Relaxed structures from a DFT study of Ti on Ir's site at the coherent twin boundary on (111) in Ir (Fm-3m)

They can include metastable forms and reference structures, such as a clean host or a free molecule. Learned potentials proposed many of the starting structures, and made any amorphous part.

A guest at one site (Ir191Ti), relaxed in r2SCAN:
192
Lattice="8.1569 -4.7094 0 0 9.4187 0 0 0 35.5277" pbc="T T T"
Ir 2.719 0.001 -0.003
Ir 5.441 -0.002 0.001
Ir 1.36 2.354 -0.003
Ir 4.078 2.354 -0.003
Ir 2.719 4.712 0.001
Ir 8.154 4.708 0.001
Ir 5.438 -3.14 2.217
Ir 1.36 -0.783 2.215
Ir 4.078 -0.783 2.215
Ir 6.797 -0.785 2.22
Ir 0.002 1.57 2.215
Ir 2.719 1.57 2.225
Ir 5.436 1.57 2.215
Ir 1.361 3.923 2.215
Ir 4.077 3.923 2.215
Ir 6.798 3.925 2.22
Ir 0 6.279 2.217
Ir 2.719 6.279 2.22
Ir 6.801 -3.921 4.445
Ir 5.433 -1.569 4.445
Ir 8.142 -1.561 4.417
Ir 1.362 0.786 4.449
Ir 4.076 0.786 4.449
Ir 6.794 0.789 4.445
Ir 2.719 3.136 4.449
Ir 5.453 3.148 4.417
Ir 1.358 5.489 4.445
Ir 4.08 5.489 4.445
Ir 2.719 7.832 4.417
Ir 0.005 7.85 4.445
Ir 4.074 -2.353 6.651
Ir 6.801 -2.352 6.651
Ir 0.006 0.003 6.656
Ir 2.719 0.012 6.677
Ir 5.432 0.003 6.656
Ir 1.37 2.349 6.677
Ir 4.068 2.349 6.677
Ir 6.794 2.357 6.651
Ir 0 4.705 6.651
Ir 2.719 4.703 6.656
Ir 5.438 4.705 6.651
Ir 1.363 7.066 6.651
Ir 5.438 -3.14 8.878
Ir 1.36 -0.779 8.878
Ir 4.078 -0.779 8.878
Ir 6.796 -0.784 8.878
Ir 0.006 1.567 8.878
Ti 2.719 1.57 8.878
Ir 5.432 1.567 8.878
Ir 1.365 3.921 8.878
Ir 4.073 3.921 8.878
Ir 6.799 3.925 8.878
Ir 0 6.279 8.878
Ir 2.719 6.278 8.878
Ir 4.074 -2.353 11.106
Ir 6.801 -2.352 11.106
Ir 0.006 0.003 11.101
Ir 2.719 0.012 11.08
Ir 5.432 0.003 11.101
Ir 1.37 2.349 11.08
Ir 4.068 2.349 11.08
Ir 6.794 2.357 11.106
Ir 0 4.705 11.106
Ir 2.719 4.703 11.101
Ir 5.438 4.705 11.106
Ir 1.363 7.066 11.106
Ir 6.801 -3.921 13.312
Ir 5.433 -1.569 13.312
Ir 8.142 -1.561 13.34
Ir 1.362 0.786 13.308
Ir 4.076 0.786 13.308
Ir 6.794 0.789 13.312
Ir 2.719 3.136 13.308
Ir 5.453 3.148 13.34
Ir 1.358 5.489 13.312
Ir 4.08 5.489 13.312
Ir 2.719 7.832 13.34
Ir 0.005 7.85 13.312
Ir 5.438 -3.14 15.54
Ir 1.36 -0.783 15.541
Ir 4.078 -0.783 15.541
Ir 6.797 -0.785 15.537
Ir 0.002 1.57 15.541
Ir 2.719 1.57 15.532
Ir 5.436 1.57 15.541
Ir 1.361 3.923 15.541
Ir 4.077 3.923 15.541
Ir 6.798 3.925 15.537
Ir 0 6.279 15.54
Ir 2.719 6.279 15.537
Ir 4.078 -2.355 17.761
Ir 6.797 -2.354 17.761
Ir 2.719 0.001 17.76
Ir 5.441 -0.002 17.756
Ir 1.36 2.354 17.76
Ir 4.078 2.354 17.76
Ir 6.798 2.355 17.761
Ir 0 4.71 17.761
Ir 2.719 4.712 17.756
Ir 5.438 4.71 17.761
Ir 8.154 4.708 17.756
Ir 1.36 7.064 17.761
Ir 6.797 -3.924 19.979
Ir 2.719 -1.569 19.98
Ir 5.438 -1.57 19.979
Ir 1.361 0.786 19.981
Ir 4.077 0.786 19.981
Ir 6.797 0.785 19.979
Ir 0.001 3.139 19.98
Ir 2.719 3.138 19.981
Ir 5.437 3.139 19.98
Ir 1.359 5.494 19.979
Ir 4.078 5.494 19.979
Ir 0 7.849 19.979
Ir 5.438 -3.14 22.203
Ir 1.36 -0.785 22.204
Ir 4.078 -0.785 22.204
Ir 6.797 -0.785 22.202
Ir 0 1.57 22.204
Ir 2.719 1.57 22.207
Ir 5.438 1.57 22.204
Ir 1.359 3.924 22.204
Ir 4.079 3.924 22.204
Ir 6.798 3.925 22.202
Ir 0 6.279 22.203
Ir 2.719 6.279 22.202
Ir 4.078 -2.355 24.413
Ir 6.797 -2.355 24.413
Ir -0.001 0 24.413
Ir 2.719 0 24.413
Ir 5.438 0 24.413
Ir 1.359 2.355 24.413
Ir 4.079 2.355 24.413
Ir 6.797 2.355 24.413
Ir 0 4.709 24.413
Ir 2.719 4.71 24.413
Ir 5.438 4.709 24.413
Ir 1.359 7.064 24.413
Ir 6.797 -3.925 26.642
Ir 2.719 -1.57 26.642
Ir 5.438 -1.57 26.642
Ir 1.36 0.785 26.642
Ir 4.078 0.785 26.642
Ir 6.798 0.785 26.642
Ir 0 3.139 26.642
Ir 2.719 3.139 26.642
Ir 5.438 3.139 26.642
Ir 1.359 5.495 26.642
Ir 4.079 5.495 26.642
Ir 0 7.849 26.642
Ir 4.078 -2.355 28.872
Ir 6.797 -2.355 28.872
Ir -0.001 0 28.872
Ir 2.719 0 28.872
Ir 5.438 0 28.872
Ir 1.359 2.355 28.872
Ir 4.079 2.355 28.872
Ir 6.797 2.355 28.872
Ir 0 4.709 28.872
Ir 2.719 4.71 28.872
Ir 5.438 4.709 28.872
Ir 1.359 7.064 28.872
Ir 5.438 -3.14 31.081
Ir 1.36 -0.785 31.081
Ir 4.078 -0.785 31.081
Ir 6.797 -0.785 31.082
Ir 0 1.57 31.081
Ir 2.719 1.57 31.078
Ir 5.438 1.57 31.081
Ir 1.359 3.924 31.081
Ir 4.079 3.924 31.081
Ir 6.798 3.925 31.082
Ir 0 6.279 31.081
Ir 2.719 6.279 31.082
Ir 6.797 -3.924 33.305
Ir 2.719 -1.569 33.304
Ir 5.438 -1.57 33.305
Ir 1.361 0.786 33.304
Ir 4.077 0.786 33.304
Ir 6.797 0.785 33.305
Ir 0.001 3.139 33.304
Ir 2.719 3.138 33.304
Ir 5.437 3.139 33.304
Ir 1.359 5.494 33.305
Ir 4.078 5.494 33.305
Ir 0 7.849 33.305
Ir 4.078 -2.355 35.523
Ir 6.797 -2.354 35.523
Ir 6.798 2.355 35.523
Ir 0 4.71 35.523
Ir 5.438 4.71 35.523
Ir 1.36 7.064 35.523

A guest at one site (Ir191Ti), relaxed in r2SCAN:
192
Lattice="8.1569 -4.7094 0 0 9.4187 0 0 0 35.5277" pbc="T T T"
Ir 4.079 -2.355 0
Ir 0 0 0.002
Ir 5.438 0 -0.003
Ir 4.077 2.354 0
Ir 0 4.71 0
Ir 2.719 4.709 -0.003
Ir 5.428 -3.134 2.199
Ir 1.357 -0.783 2.22
Ir 4.074 -0.782 2.219
Ir 6.797 -0.79 2.219
Ir 0 1.567 2.22
Ir 2.729 1.575 2.199
Ir 5.443 1.572 2.219
Ir 1.36 3.919 2.219
Ir 4.082 3.928 2.219
Ir 6.8 3.926 2.22
Ir 0 6.268 2.199
Ir 2.714 6.281 2.219
Ir 6.804 -3.928 4.448
Ir 2.715 -1.567 4.447
Ir 5.436 -1.571 4.443
Ir 1.353 0.781 4.448
Ir 4.078 0.787 4.443
Ir 6.8 0.784 4.443
Ir 0 3.135 4.447
Ir 2.721 3.138 4.443
Ir 5.442 3.142 4.447
Ir 1.357 5.493 4.443
Ir 4.079 5.497 4.443
Ir 0 7.856 4.448
Ir 4.079 -2.355 6.65
Ir 5.438 0 6.65
Ir 4.078 2.354 6.65
Ir 0 4.71 6.65
Ir 2.719 4.709 6.65
Ir 6.81 -2.377 6.65
Ti 0 0 6.688
Ir 2.694 0 6.65
Ir 1.347 2.333 6.65
Ir 6.81 2.376 6.65
Ir 5.463 4.71 6.65
Ir 1.347 7.086 6.65
Ir 5.441 -3.141 8.875
Ir 1.37 -0.791 8.87
Ir 4.079 -0.785 8.875
Ir 6.797 -0.784 8.875
Ir 0 1.582 8.87
Ir 2.716 1.568 8.875
Ir 5.437 1.569 8.875
Ir 1.359 3.925 8.875
Ir 4.078 3.924 8.875
Ir 6.787 3.919 8.87
Ir 0 6.282 8.875
Ir 2.72 6.279 8.875
Ir 4.077 -2.354 11.109
Ir 6.792 -2.356 11.109
Ir 0 0 11.091
Ir 2.72 0.005 11.109
Ir 5.438 0 11.108
Ir 1.365 2.353 11.109
Ir 4.08 2.356 11.109
Ir 6.801 2.351 11.109
Ir 0 4.707 11.109
Ir 2.719 4.709 11.108
Ir 5.437 4.715 11.109
Ir 1.355 7.06 11.109
Ir 6.798 -3.925 13.314
Ir 2.718 -1.569 13.317
Ir 5.437 -1.57 13.318
Ir 1.358 0.784 13.314
Ir 4.079 0.786 13.318
Ir 6.798 0.784 13.318
Ir 0 3.138 13.317
Ir 2.72 3.14 13.318
Ir 5.439 3.14 13.317
Ir 1.359 5.493 13.318
Ir 4.078 5.495 13.318
Ir 0 7.85 13.314
Ir 5.438 -3.14 15.54
Ir 1.359 -0.785 15.54
Ir 4.079 -0.785 15.539
Ir 6.797 -0.784 15.539
Ir 0 1.569 15.54
Ir 2.719 1.57 15.54
Ir 5.437 1.569 15.539
Ir 1.36 3.925 15.539
Ir 4.078 3.924 15.539
Ir 6.798 3.925 15.54
Ir 0 6.279 15.54
Ir 2.719 6.279 15.539
Ir 4.079 -2.355 17.759
Ir 6.797 -2.355 17.76
Ir 0 0 17.761
Ir 2.719 0 17.76
Ir 5.438 0 17.76
Ir 1.359 2.354 17.76
Ir 4.078 2.354 17.759
Ir 6.798 2.355 17.76
Ir 0 4.71 17.759
Ir 2.719 4.709 17.76
Ir 5.438 4.709 17.76
Ir 1.359 7.064 17.76
Ir 6.798 -3.925 19.981
Ir 2.719 -1.57 19.98
Ir 5.438 -1.57 19.98
Ir 1.359 0.785 19.981
Ir 4.079 0.785 19.98
Ir 6.797 0.785 19.98
Ir 0 3.14 19.98
Ir 2.719 3.14 19.98
Ir 5.437 3.139 19.98
Ir 1.36 5.494 19.98
Ir 4.078 5.494 19.98
Ir 0 7.849 19.981
Ir 5.438 -3.14 22.204
Ir 1.359 -0.785 22.204
Ir 4.079 -0.785 22.204
Ir 6.797 -0.785 22.204
Ir 0 1.57 22.204
Ir 2.719 1.57 22.204
Ir 5.438 1.57 22.204
Ir 1.359 3.925 22.204
Ir 4.078 3.924 22.204
Ir 6.798 3.925 22.204
Ir 0 6.279 22.204
Ir 2.719 6.279 22.204
Ir 4.079 -2.355 24.413
Ir 6.797 -2.354 24.413
Ir 0 0 24.412
Ir 2.719 0 24.413
Ir 5.438 0 24.413
Ir 1.36 2.355 24.413
Ir 4.078 2.355 24.413
Ir 6.797 2.354 24.413
Ir 0 4.71 24.413
Ir 2.719 4.709 24.413
Ir 5.438 4.709 24.413
Ir 1.36 7.064 24.413
Ir 6.798 -3.925 26.642
Ir 2.719 -1.57 26.642
Ir 5.438 -1.57 26.642
Ir 1.359 0.785 26.642
Ir 4.078 0.785 26.642
Ir 6.797 0.785 26.642
Ir 0 3.14 26.642
Ir 2.719 3.139 26.642
Ir 5.438 3.139 26.642
Ir 1.359 5.495 26.642
Ir 4.079 5.494 26.642
Ir 0 7.85 26.642
Ir 4.078 -2.354 28.873
Ir 6.797 -2.354 28.871
Ir 0 0 28.87
Ir 2.719 0 28.871
Ir 5.438 0 28.872
Ir 1.36 2.355 28.871
Ir 4.079 2.355 28.873
Ir 6.797 2.354 28.871
Ir 0 4.709 28.873
Ir 2.719 4.709 28.872
Ir 5.437 4.709 28.871
Ir 1.36 7.064 28.871
Ir 5.438 -3.14 31.08
Ir 1.358 -0.784 31.079
Ir 4.078 -0.785 31.082
Ir 6.797 -0.785 31.082
Ir 0 1.568 31.079
Ir 2.718 1.569 31.08
Ir 5.438 1.57 31.082
Ir 1.359 3.924 31.082
Ir 4.078 3.925 31.082
Ir 6.799 3.925 31.079
Ir 0 6.28 31.08
Ir 2.719 6.279 31.082
Ir 6.798 -3.925 33.304
Ir 2.721 -1.571 33.306
Ir 5.437 -1.57 33.303
Ir 1.359 0.785 33.304
Ir 4.079 0.786 33.303
Ir 6.798 0.784 33.303
Ir 0 3.141 33.306
Ir 2.72 3.139 33.303
Ir 5.436 3.139 33.306
Ir 1.359 5.494 33.303
Ir 4.078 5.495 33.303
Ir 0 7.849 33.304
Ir 6.798 -2.354 35.521
Ir 2.719 -0.001 35.521
Ir 1.359 2.355 35.521
Ir 6.797 2.355 35.521
Ir 5.438 4.709 35.521
Ir 1.36 7.064 35.521

A guest at one site (Ir191Ti), relaxed in r2SCAN:
192
Lattice="8.1569 -4.7094 0 0 9.4187 0 0 0 35.5277" pbc="T T T"
Ir 0.002 0.001 -0.001
Ir 2.717 0.001 -0.001
Ir 5.434 0.003 -0.001
Ir 8.156 -0.005 -0.001
Ir 1.359 2.352 -0.001
Ir 6.802 2.356 -0.001
Ir 2.72 4.705 -0.001
Ir 5.441 4.713 -0.001
Ir 4.074 7.065 -0.001
Ir 5.439 -3.136 2.219
Ir 1.359 -0.777 2.225
Ir 4.075 -0.783 2.223
Ir 6.795 -0.787 2.219
Ir 0.007 1.566 2.225
Ir 2.712 1.566 2.225
Ir 5.437 1.573 2.219
Ir 1.359 3.921 2.223
Ir 4.081 3.922 2.219
Ir 6.801 3.926 2.223
Ir 0.003 6.279 2.219
Ir 2.716 6.279 2.219
Ir 6.818 -3.924 4.44
Ir 2.708 -1.552 4.44
Ir 5.437 -1.57 4.44
Ti 1.359 0.785 4.435
Ir 4.057 0.786 4.44
Ir 6.797 0.785 4.44
Ir 0.01 3.121 4.44
Ir 2.709 3.121 4.44
Ir 5.438 3.14 4.44
Ir 1.359 5.494 4.44
Ir 4.078 5.494 4.44
Ir 0.011 7.867 4.44
Ir 4.08 -2.352 6.647
Ir 6.801 -2.357 6.642
Ir 0.012 0.007 6.639
Ir 2.707 0.007 6.639
Ir 5.436 -0.003 6.647
Ir 1.359 2.341 6.639
Ir 4.074 2.352 6.642
Ir 6.795 2.358 6.647
Ir 0.003 4.71 6.647
Ir 2.716 4.71 6.647
Ir 5.439 4.706 6.647
Ir 1.359 7.069 6.642
Ir 8.156 -3.139 8.876
Ir 4.087 -0.79 8.902
Ir 6.802 -0.785 8.875
Ir 2.72 1.57 8.876
Ir 5.435 1.566 8.875
Ir 8.155 1.574 8.875
Ir 1.359 3.934 8.902
Ir 4.074 3.924 8.875
Ir 6.789 3.92 8.902
Ir 2.721 6.283 8.875
Ir 5.441 6.275 8.875
Ir 1.359 8.633 8.876
Ir 4.08 -2.355 11.111
Ir 6.798 -2.355 11.109
Ir 0 0 11.106
Ir 2.719 0 11.106
Ir 5.44 -0.001 11.111
Ir 1.359 2.355 11.106
Ir 4.078 2.354 11.109
Ir 6.795 2.354 11.111
Ir 0 4.711 11.111
Ir 2.719 4.711 11.111
Ir 5.436 4.708 11.111
Ir 1.359 7.065 11.109
Ir 6.798 -3.924 13.318
Ir 2.718 -1.569 13.318
Ir 5.437 -1.57 13.319
Ir 1.359 0.785 13.316
Ir 4.078 0.785 13.318
Ir 6.797 0.785 13.314
Ir 0 3.139 13.318
Ir 2.719 3.139 13.318
Ir 5.438 3.14 13.319
Ir 1.359 5.494 13.319
Ir 4.078 5.494 13.314
Ir 0.001 7.849 13.318
Ir 5.439 -3.139 15.541
Ir 1.359 -0.785 15.541
Ir 4.079 -0.785 15.541
Ir 6.798 -0.786 15.541
Ir 0 1.57 15.541
Ir 2.719 1.57 15.541
Ir 5.437 1.57 15.541
Ir 1.359 3.925 15.541
Ir 4.078 3.924 15.541
Ir 6.797 3.924 15.541
Ir 0.001 6.28 15.541
Ir 2.718 6.28 15.541
Ir 4.079 -2.355 17.761
Ir 6.798 -2.355 17.762
Ir 0 0 17.761
Ir 2.719 0 17.761
Ir 5.438 0 17.761
Ir 1.359 2.355 17.761
Ir 4.078 2.355 17.762
Ir 6.797 2.355 17.761
Ir 0 4.71 17.761
Ir 2.719 4.71 17.761
Ir 5.438 4.709 17.761
Ir 1.359 7.064 17.762
Ir 6.797 -3.924 19.981
Ir 2.719 -1.57 19.981
Ir 5.438 -1.57 19.981
Ir 1.359 0.785 19.982
Ir 4.078 0.785 19.981
Ir 6.797 0.785 19.98
Ir 0 3.14 19.981
Ir 2.719 3.14 19.981
Ir 5.438 3.14 19.981
Ir 1.359 5.494 19.981
Ir 4.078 5.494 19.98
Ir 0 7.849 19.981
Ir 5.438 -3.14 22.204
Ir 1.359 -0.785 22.204
Ir 4.078 -0.785 22.204
Ir 6.797 -0.785 22.204
Ir 0 1.57 22.204
Ir 2.719 1.57 22.204
Ir 5.438 1.57 22.204
Ir 1.359 3.925 22.204
Ir 4.078 3.924 22.204
Ir 6.797 3.924 22.204
Ir 0 6.279 22.204
Ir 2.719 6.279 22.204
Ir 4.079 -2.355 24.413
Ir 6.797 -2.354 24.412
Ir 0 0 24.412
Ir 2.719 0 24.412
Ir 5.438 0 24.413
Ir 1.359 2.355 24.412
Ir 4.079 2.355 24.412
Ir 6.797 2.355 24.413
Ir 0 4.71 24.413
Ir 2.719 4.71 24.413
Ir 5.438 4.709 24.413
Ir 1.359 7.064 24.412
Ir 6.797 -3.924 26.641
Ir 2.718 -1.57 26.641
Ir 5.438 -1.57 26.644
Ir 1.359 0.785 26.64
Ir 4.078 0.785 26.641
Ir 6.797 0.785 26.642
Ir 0 3.139 26.641
Ir 2.719 3.139 26.641
Ir 5.438 3.14 26.644
Ir 1.359 5.494 26.644
Ir 4.078 5.494 26.642
Ir 0 7.849 26.641
Ir 4.078 -2.354 28.872
Ir 6.798 -2.355 28.871
Ir 0.001 0 28.87
Ir 2.718 0 28.87
Ir 5.438 0 28.872
Ir 1.359 2.354 28.87
Ir 4.078 2.354 28.871
Ir 6.797 2.355 28.872
Ir 0 4.709 28.872
Ir 2.719 4.709 28.872
Ir 5.438 4.709 28.872
Ir 1.359 7.065 28.871
Ir 5.438 -3.139 31.079
Ir 1.359 -0.784 31.08
Ir 4.08 -0.786 31.082
Ir 6.797 -0.785 31.079
Ir 0 1.57 31.08
Ir 2.718 1.57 31.08
Ir 5.438 1.57 31.079
Ir 1.359 3.926 31.082
Ir 4.079 3.924 31.079
Ir 6.796 3.924 31.082
Ir 0 6.279 31.079
Ir 2.719 6.279 31.079
Ir 6.798 -3.925 33.3
Ir 2.719 -1.569 33.3
Ir 5.438 -1.57 33.306
Ir 1.359 0.785 33.309
Ir 4.078 0.785 33.3
Ir 6.797 0.785 33.304
Ir 0 3.14 33.3
Ir 2.719 3.14 33.3
Ir 5.437 3.139 33.306
Ir 1.359 5.495 33.306
Ir 4.078 5.494 33.304
Ir 0 7.849 33.3
Ir 6.786 -2.348 35.504
Ir 4.089 2.361 35.504
Ir 1.359 7.051 35.504

A guest at one site (Ir191Ti), relaxed in r2SCAN:
192
Lattice="8.1569 -4.7094 0 0 9.4187 0 0 0 35.5277" pbc="T T T"
Ir 6.799 -2.351 -0.001
Ir 0.004 0.002 0.003
Ir 2.719 0.008 0.005
Ir 5.434 0.002 0.003
Ir 8.155 -0.003 -0.001
Ir 1.366 2.351 0.005
Ir 4.071 2.351 0.005
Ir 6.796 2.358 -0.001
Ir 2.719 4.705 0.003
Ir 5.44 4.707 -0.001
Ir 1.363 7.063 -0.001
Ir 4.075 7.063 -0.001
Ir 5.438 -3.14 2.217
Ir 1.37 -0.766 2.216
Ir 4.068 -0.766 2.216
Ir 6.797 -0.785 2.217
Ir 0.021 1.569 2.216
Ti 2.719 1.57 2.213
Ir 5.417 1.569 2.216
Ir 1.371 3.906 2.216
Ir 4.067 3.906 2.216
Ir 6.798 3.925 2.217
Ir 0 6.279 2.217
Ir 2.719 6.279 2.217
Ir 2.719 -1.566 4.433
Ir 5.44 -1.567 4.439
Ir 1.366 0.788 4.432
Ir 4.072 0.788 4.432
Ir 6.796 0.782 4.439
Ir 0.003 3.138 4.433
Ir 2.719 3.132 4.432
Ir 5.435 3.138 4.433
Ir 8.155 3.142 4.439
Ir 1.363 5.494 4.439
Ir 4.075 5.494 4.439
Ir 6.799 5.491 4.439
Ir 6.801 -2.358 6.646
Ir 4.08 -2.349 6.646
Ir 2.719 0.003 6.647
Ir 1.362 2.353 6.647
Ir 4.076 2.353 6.647
Ir 6.793 2.351 6.646
Ir 0.005 4.708 6.646
Ir 5.433 4.708 6.646
Ir 1.358 7.069 6.646
Ir 5.449 -0.007 6.668
Ir 2.719 4.723 6.668
Ir 8.145 4.703 6.668
Ir 5.438 -3.14 8.877
Ir 1.36 -0.785 8.883
Ir 4.078 -0.785 8.883
Ir 6.794 -0.783 8.876
Ir 0 1.57 8.883
Ir 2.719 1.57 8.873
Ir 5.438 1.57 8.883
Ir 1.359 3.924 8.883
Ir 4.079 3.924 8.883
Ir 6.801 3.926 8.876
Ir 0 6.279 8.877
Ir 2.719 6.276 8.876
Ir 6.797 -2.353 11.108
Ir 0 0 11.111
Ir 2.719 0 11.108
Ir 5.438 0 11.111
Ir 8.155 -0.001 11.108
Ir 1.36 2.355 11.108
Ir 4.078 2.355 11.108
Ir 6.798 2.357 11.108
Ir 2.719 4.709 11.111
Ir 5.44 4.709 11.108
Ir 1.361 7.063 11.108
Ir 4.077 7.063 11.108
Ir 6.797 -3.925 13.318
Ir 2.719 -1.57 13.317
Ir 5.438 -1.57 13.318
Ir 1.359 0.785 13.318
Ir 4.079 0.785 13.318
Ir 6.797 0.785 13.318
Ir 0 3.14 13.317
Ir 2.719 3.14 13.318
Ir 5.438 3.14 13.317
Ir 1.36 5.494 13.318
Ir 4.078 5.494 13.318
Ir 0 7.849 13.318
Ir 5.438 -3.14 15.541
Ir 1.36 -0.785 15.541
Ir 4.078 -0.785 15.541
Ir 6.797 -0.785 15.54
Ir 0 1.57 15.541
Ir 2.719 1.57 15.54
Ir 5.438 1.57 15.541
Ir 1.359 3.924 15.541
Ir 4.079 3.924 15.541
Ir 6.797 3.924 15.54
Ir 0 6.279 15.541
Ir 2.719 6.279 15.54
Ir 4.078 -2.355 17.76
Ir 6.798 -2.355 17.76
Ir 0 0 17.761
Ir 2.719 0 17.761
Ir 5.438 0 17.761
Ir 1.36 2.355 17.761
Ir 4.078 2.355 17.761
Ir 6.797 2.355 17.76
Ir 0 4.709 17.76
Ir 2.719 4.709 17.761
Ir 5.438 4.709 17.76
Ir 1.36 7.064 17.76
Ir 6.797 -3.925 19.981
Ir 2.719 -1.57 19.981
Ir 5.438 -1.57 19.981
Ir 1.359 0.785 19.98
Ir 4.079 0.785 19.98
Ir 6.797 0.785 19.981
Ir 0 3.14 19.981
Ir 2.719 3.14 19.98
Ir 5.438 3.14 19.981
Ir 1.36 5.494 19.981
Ir 4.078 5.494 19.981
Ir 0 7.849 19.981
Ir 5.438 -3.14 22.204
Ir 1.36 -0.785 22.204
Ir 4.078 -0.785 22.204
Ir 6.797 -0.785 22.204
Ir 0 1.57 22.204
Ir 2.719 1.57 22.203
Ir 5.438 1.57 22.204
Ir 1.359 3.924 22.204
Ir 4.079 3.924 22.204
Ir 6.798 3.925 22.204
Ir 0 6.279 22.204
Ir 2.719 6.279 22.204
Ir 4.078 -2.355 24.413
Ir 6.797 -2.355 24.413
Ir 0 0 24.413
Ir 2.719 0 24.411
Ir 5.438 0 24.413
Ir 1.359 2.355 24.411
Ir 4.079 2.355 24.411
Ir 6.797 2.355 24.413
Ir 0 4.709 24.413
Ir 2.719 4.71 24.413
Ir 5.438 4.709 24.413
Ir 1.359 7.064 24.413
Ir 6.798 -3.924 26.643
Ir 2.719 -1.568 26.641
Ir 5.438 -1.57 26.643
Ir 1.361 0.786 26.64
Ir 4.077 0.786 26.64
Ir 6.797 0.785 26.643
Ir 0.001 3.139 26.641
Ir 2.719 3.138 26.64
Ir 5.437 3.139 26.641
Ir 1.359 5.494 26.643
Ir 4.078 5.494 26.643
Ir 0 7.849 26.643
Ir 4.078 -2.355 28.87
Ir 6.797 -2.354 28.87
Ir 2.719 0.001 28.871
Ir 5.44 -0.001 28.873
Ir 1.36 2.354 28.871
Ir 4.078 2.354 28.871
Ir 6.798 2.355 28.87
Ir -0.001 4.709 28.87
Ir 2.719 4.712 28.873
Ir 5.438 4.709 28.87
Ir 8.155 4.708 28.873
Ir 1.36 7.064 28.87
Ir 5.438 -3.14 31.08
Ir 1.359 -0.784 31.077
Ir 4.079 -0.784 31.077
Ir 6.798 -0.785 31.083
Ir 0 1.569 31.077
Ir 2.719 1.57 31.085
Ir 5.438 1.569 31.077
Ir 1.36 3.924 31.077
Ir 4.078 3.924 31.077
Ir 6.797 3.924 31.083
Ir 0 6.279 31.08
Ir 2.719 6.28 31.083
Ir 6.801 -3.921 33.306
Ir 5.433 -1.568 33.306
Ir 8.146 -1.563 33.283
Ir 1.361 0.786 33.306
Ir 4.076 0.786 33.306
Ir 6.794 0.788 33.306
Ir 2.719 3.137 33.306
Ir 5.449 3.146 33.283
Ir 1.358 5.489 33.306
Ir 4.08 5.489 33.306
Ir 2.719 7.836 33.283
Ir 0.005 7.85 33.306
